Relaxed crystal structures

Y2CdN (Cmcm), relaxed in r2SCAN:
{"group": "Cmcm", "cell": {"a": 3.471, "b": 18.95, "c": 4.908}, "sites": [["Y", "4c", 0, 0.1115, 0.25], ["Y", "4c", 0, 0.2892, 0.25], ["Cd", "4c", 0, 0.4585, 0.25], ["N", "4c", 0, 0.7016, 0.25]]}

Sc2HgN (Cmcm), relaxed in r2SCAN:
{"group": "Cmcm", "cell": {"a": 3.208, "b": 17.755, "c": 4.58}, "sites": [["Sc", "4c", 0, 0.1149, 0.25], ["Sc", "4c", 0, 0.2874, 0.25], ["Hg", "4c", 0, 0.4525, 0.25], ["N", "4c", 0, 0.7023, 0.25]]}

Y2ZnN (Cmcm), relaxed in r2SCAN:
{"group": "Cmcm", "cell": {"a": 3.474, "b": 18.111, "c": 4.781}, "sites": [["Y", "4c", 0, 0.1025, 0.25], ["Y", "4c", 0, 0.2914, 0.25], ["Zn", "4c", 0, 0.4606, 0.25], ["N", "4c", 0, 0.6996, 0.25]]}

Lu2ZnN (Cmcm), relaxed in r2SCAN:
{"group": "Cmcm", "cell": {"a": 3.364, "b": 17.628, "c": 4.649}, "sites": [["Lu", "4c", 0, 0.1036, 0.25], ["Lu", "4c", 0, 0.2921, 0.25], ["Zn", "4c", 0, 0.4603, 0.25], ["N", "4c", 0, 0.7005, 0.25]]}
